Relaxed structures from a DFT study of gaseous GeCl3(SMe); name: trichloro(methanethiolato)germane

They can include metastable forms and fragments. An ion may have rearranged or come apart. Learned potentials proposed many of the starting structures.

The neutral form of GeCl3(SMe) (1 C, 3 Cl, 1 Ge, 3 H and 1 S atoms, singlet), relaxed in ωB97X-D3(BJ):
9
pbc="F F F"
Ge 1.336 0.399 0.268
Cl 3.386 0.368 -0.253
Cl 0.669 2.418 0.348
Cl 1.106 -0.365 2.241
C -1.428 -0.537 -0.45
S 0.223 -0.762 -1.179
H -1.706 0.516 -0.439
H -2.118 -1.084 -1.092
H -1.467 -0.953 0.556

The cation of GeCl3(SMe) (1 C, 3 Cl, 1 Ge, 3 H and 1 S atoms, charge +1, doublet), relaxed in ωB97X-D3(BJ):
9
pbc="F F F"
Ge 1.446 0.492 0.406
Cl 3.39 0.34 -0.302
Cl 0.603 2.396 0.285
Cl 1.079 -0.491 2.208
C -1.441 -0.538 -0.469
S 0.195 -0.731 -1.134
H -1.689 0.53 -0.468
H -2.135 -1.1 -1.091
H -1.448 -0.898 0.565

The anion of GeCl3(SMe) (1 C, 3 Cl, 1 Ge, 3 H and 1 S atoms, charge -1, doublet), relaxed in ωB97X-D3(BJ):
9
pbc="F F F"
Ge 0.031 -1.398 -0.835
Cl -2.102 -1.414 -0.176
Cl 1.053 -1.911 1.256
Cl -0.161 -1.716 -3.157
C 0.217 1.321 0.722
S 0.482 0.796 -0.992
H 0.297 2.41 0.74
H 0.962 0.884 1.384
H -0.779 1.029 1.057

The neutral form of GeCl2(SMe) (1 C, 2 Cl, 1 Ge, 3 H and 1 S atoms, doublet), relaxed in ωB97X-D3(BJ):
8
pbc="F F F"
Ge 1.188 -0.695 -0.988
Cl 2.489 0.024 -2.538
Cl -0.593 -1.488 -1.927
C -0.727 0.361 1.159
S 0.664 1.063 0.226
H -1.125 1.173 1.766
H -1.501 0 0.485
H -0.394 -0.44 1.818

The cation of GeCl2(SMe) (1 C, 2 Cl, 1 Ge, 3 H and 1 S atoms, charge +1, singlet), relaxed in ωB97X-D3(BJ):
8
pbc="F F F"
Ge 0.636 -0.372 -1.441
Cl 1.845 -0.268 -3.094
Cl -0.791 -1.855 -1.421
C -0.459 0.433 1.275
S 0.862 0.986 0.14
H -0.386 1.126 2.114
H -1.436 0.53 0.807
H -0.272 -0.58 1.621

The anion of GeCl2(SMe) (1 C, 2 Cl, 1 Ge, 3 H and 1 S atoms, charge -1, singlet), relaxed in ωB97X-D3(BJ):
8
pbc="F F F"
Ge 1.041 -1.741 0.669
Cl -1.206 -1.938 1.158
Cl 1.428 -0.007 2.144
C -0.345 0.839 -0.753
S 0.816 -0.463 -1.234
H -0.494 1.502 -1.609
H 0.058 1.409 0.085
H -1.299 0.4 -0.46
